Relaxed crystal structures

AsSeI (P21/c), relaxed in r2SCAN+D4:
{"group": "P2_1/c", "cell": {"a": 9.002, "b": 4.159, "c": 13.089, "beta": 130.88}, "sites": [["As", "4e", 0.2181, 0.143, 0.3616], ["Se", "4e", 0.0874, 0.5527, 0.1863], ["I", "4e", 0.358, -0.0052, 0.0804]]}

Hg3AsSe4I (P31c), relaxed in r2SCAN+D4:
{"group": "P31c", "cell": {"a": 7.995, "c": 9.656}, "sites": [["Hg", "6c", 0.3443, 0.3968, 0.368], ["As", "2a", 0, 0, 0.126], ["Se", "6c", 0.3041, 0.1061, 0.2433], ["Se", "2b", "1/3", "2/3", 0.4956], ["I", "2b", "1/3", "2/3", 0.0529]]}

Hg3AsSe4I (P63mc), relaxed in r2SCAN+D4:
{"group": "P6_3mc", "cell": {"a": 7.709, "c": 11.17}, "sites": [["Hg", "6c", 0.4919, 0.5081, 0.363], ["As", "2a", 0, 0, 0.1615], ["Se", "6c", 0.34, 0.17, 0.2332], ["Se", "2b", "1/3", "2/3", 0.489], ["I", "2b", "1/3", "2/3", 0.0551]]}

Ag3AsSe3 (R3c), relaxed in r2SCAN+D4:
{"group": "R3c", "cell": {"a": 11.35, "c": 8.73}, "sites": [["Ag", "18b", 0.2573, 0.3009, 0.225], ["As", "6a", 0, 0, 0.0198], ["Se", "18b", 0.2139, 0.091, 0.3823]]}

Au3AsSe3 (R3c), relaxed in r2SCAN+D4:
{"group": "R3c", "cell": {"a": 11.205, "c": 9.14}, "sites": [["Au", "18b", 0.2151, 0.2831, 0.215], ["As", "6a", 0, 0, 0.0165], ["Se", "18b", 0.2152, 0.1074, 0.3734]]}

Au3AsSe (R3m), relaxed in r2SCAN+D4:
{"group": "R3m", "cell": {"a": 7.911, "c": 6.195}, "sites": [["Au", "9b", 0.8331, 0.1669, 0], ["Se", "3a", 0, 0, 0.1516], ["As", "3a", 0, 0, 0.5472]]}

Au3AsI (R-3m), relaxed in r2SCAN+D4:
{"group": "R-3m", "cell": {"a": 7.827, "c": 32.298}, "sites": [["Au", "18h", 0.8313, 0.1687, 0.0298], ["Au", "18h", 0.5024, 0.4976, 0.0929], ["As", "6c", 0, 0, 0.3312], ["As", "6c", 0, 0, 0.406], ["I", "6c", 0, 0, 0.0739], ["I", "6c", 0, 0, 0.1943]]}

AuAsSe (P21/c), relaxed in r2SCAN+rVV10:
{"group": "P2_1/c", "cell": {"a": 4.391, "b": 5.802, "c": 11.802, "beta": 107.59}, "sites": [["Au", "4e", 0.9866, 0.2004, 0.1307], ["As", "4e", 0.8072, 0.8163, 0.0431], ["Se", "4e", 0.212, 0.6069, 0.191]]}

Hg2As3I (C2/c), relaxed in r2SCAN+D4:
{"group": "C2/c", "cell": {"a": 8.354, "b": 9.537, "c": 8.192, "beta": 97.74}, "sites": [["Hg", "8f", 0.7745, 0.366, 0.3397], ["As", "8f", 0.8749, 0.0588, 0.0201], ["As", "4e", 0, 0.2038, 0.25], ["I", "4e", 0, 0.632, 0.25]]}

Hg2AsI (Pmma), relaxed in PBE+D3:
{"group": "Pmma", "cell": {"a": 7.517, "b": 4.723, "c": 7.478}, "sites": [["Hg", "2a", 0, 0, 0], ["Hg", "2f", 0.25, 0.5, 0.3648], ["As", "2e", 0.25, 0, 0.2269], ["I", "2f", 0.25, 0.5, 0.7518]]}
